Relaxed structures: In0.4375Ga0.5625Sb/In0.125Al0.375Ga0.5Sb on In0.25Al0.75Sb(001)

Each layer is strained to the substrate's lattice, and an alloy is one quasirandom cell.

Bulk In0.125Al0.375Ga0.5Sb, strained in its (001) plane (6 Al, 8 Ga, 2 In and 16 Sb atoms), relaxed in r2SCAN+rVV10:
32
Lattice="8.8459 0 0 0 8.8459 0 0 0 12.2293" pbc="T T T"
In 0.004 0.003 0.766
In 4.419 0.005 0.765
Ga 0.007 4.415 0.771
Al 4.419 4.416 0.765
Sb 2.202 4.422 2.304
Sb 6.646 4.41 2.291
Sb 2.211 0 2.459
Sb 6.635 0.01 2.451
Ga 2.207 2.247 3.873
Ga 6.64 2.248 3.871
Ga 2.205 6.599 3.874
Al 6.637 6.598 3.868
Sb 0.001 2.226 5.373
Sb 4.423 2.234 5.363
Sb 0.008 6.622 5.381
Sb 4.412 6.612 5.372
Ga 0.007 0.005 6.874
Al 4.42 0.003 6.876
Ga 0.006 4.42 6.872
Ga 4.418 4.418 6.87
Sb 6.634 4.424 8.348
Sb 2.201 0.012 8.407
Sb 6.647 0 8.397
Sb 2.211 4.417 8.358
Ga 2.203 2.244 9.884
Al 6.638 2.24 9.885
Al 2.206 6.61 9.894
Al 6.64 6.606 9.889
Sb 0.009 2.3 11.393
Sb 4.411 2.292 11.378
Sb 0 6.541 11.405
Sb 4.424 6.551 11.391

A superlattice of the two layers (8 Al, 26 Ga, 14 In and 48 Sb atoms), relaxed in r2SCAN:
96
Lattice="8.8459 0 0 0 8.8459 0 0 0 37.3242" pbc="T T T"
Ga 4.437 4.437 0.838
Ga 4.439 8.83 0.839
In 8.828 8.83 0.832
In 8.827 4.436 0.883
Sb 2.321 4.495 2.404
Sb 2.298 8.764 2.408
Sb 6.545 0.002 2.475
Sb 6.519 4.422 2.469
In 2.253 2.215 4.018
Ga 6.568 2.225 3.975
Ga 2.268 6.619 3.965
Ga 6.584 6.623 3.966
Sb 0 6.558 5.396
Sb 8.724 2.299 5.513
Sb 4.429 6.635 5.53
Sb 4.527 2.207 5.648
Ga 8.802 4.467 7.045
Ga 4.452 4.457 7.071
Ga 4.462 8.808 7.072
In 8.806 8.814 7.069
Sb 2.213 4.427 8.503
Sb 2.317 0.003 8.584
Sb 6.616 4.523 8.618
Sb 6.527 8.744 8.701
In 2.269 6.618 10.249
Ga 6.565 6.614 10.249
In 2.286 2.235 10.253
In 6.576 2.229 10.258
Sb 8.738 6.647 11.727
Sb 0.009 2.196 11.85
Sb 4.524 6.623 11.946
Sb 4.432 2.214 12.065
In 8.808 4.465 13.448
Ga 4.465 4.457 13.497
Ga 4.467 8.804 13.524
In 8.81 8.8 13.5
Sb 2.293 4.536 14.989
Sb 6.557 4.425 15.113
Sb 2.298 8.726 15.057
Sb 6.555 8.843 15.18
In 2.24 2.239 16.581
Ga 6.598 2.245 16.643
Ga 2.247 6.595 16.633
Ga 6.603 6.601 16.643
Sb 0.003 6.542 18.102
Sb 4.495 2.295 18.234
Sb 8.768 2.303 18.163
Sb 4.422 6.547 18.17
Ga 8.832 4.438 19.74
In 8.831 8.831 19.731
Al 4.436 4.436 19.794
In 4.435 8.828 19.788
Sb 2.189 4.426 21.281
Sb 6.656 4.438 21.306
Sb 2.194 0.002 21.433
Sb 6.65 8.841 21.463
Ga 2.199 2.248 22.853
Ga 6.648 2.251 22.858
Ga 2.195 6.603 22.856
Al 6.643 6.603 22.892
Sb 4.422 2.234 24.343
Sb 0.003 2.227 24.363
Sb 0.016 6.624 24.383
Sb 4.402 6.614 24.363
Ga 0.011 0.009 25.864
Al 4.418 0.006 25.863
Ga 0.009 4.419 25.862
Ga 4.415 4.416 25.857
Sb 2.209 4.418 27.347
Sb 6.638 4.424 27.333
Sb 2.201 0.013 27.393
Sb 6.65 0.001 27.38
Ga 2.197 2.243 28.865
Al 6.646 2.24 28.867
Al 2.201 6.611 28.878
Al 6.649 6.607 28.872
Sb 4.41 2.294 30.337
Sb 0.012 2.298 30.387
Sb 0.002 6.543 30.403
Sb 4.426 6.551 30.355
In 4.418 0.009 31.944
Al 4.419 4.413 31.946
In 0.011 0.006 32.004
Ga 0.012 4.411 32.001
Sb 2.234 4.42 33.512
Sb 6.618 4.401 33.487
Sb 2.242 0.001 33.672
Sb 6.609 0.019 33.65
Al 6.604 6.597 35.039
Ga 2.25 2.247 35.089
Ga 6.602 2.248 35.086
Ga 2.251 6.597 35.085
Sb 0.002 2.235 36.507
Sb 8.838 6.607 36.474
Sb 4.441 6.617 36.631
Sb 4.426 2.227 36.661
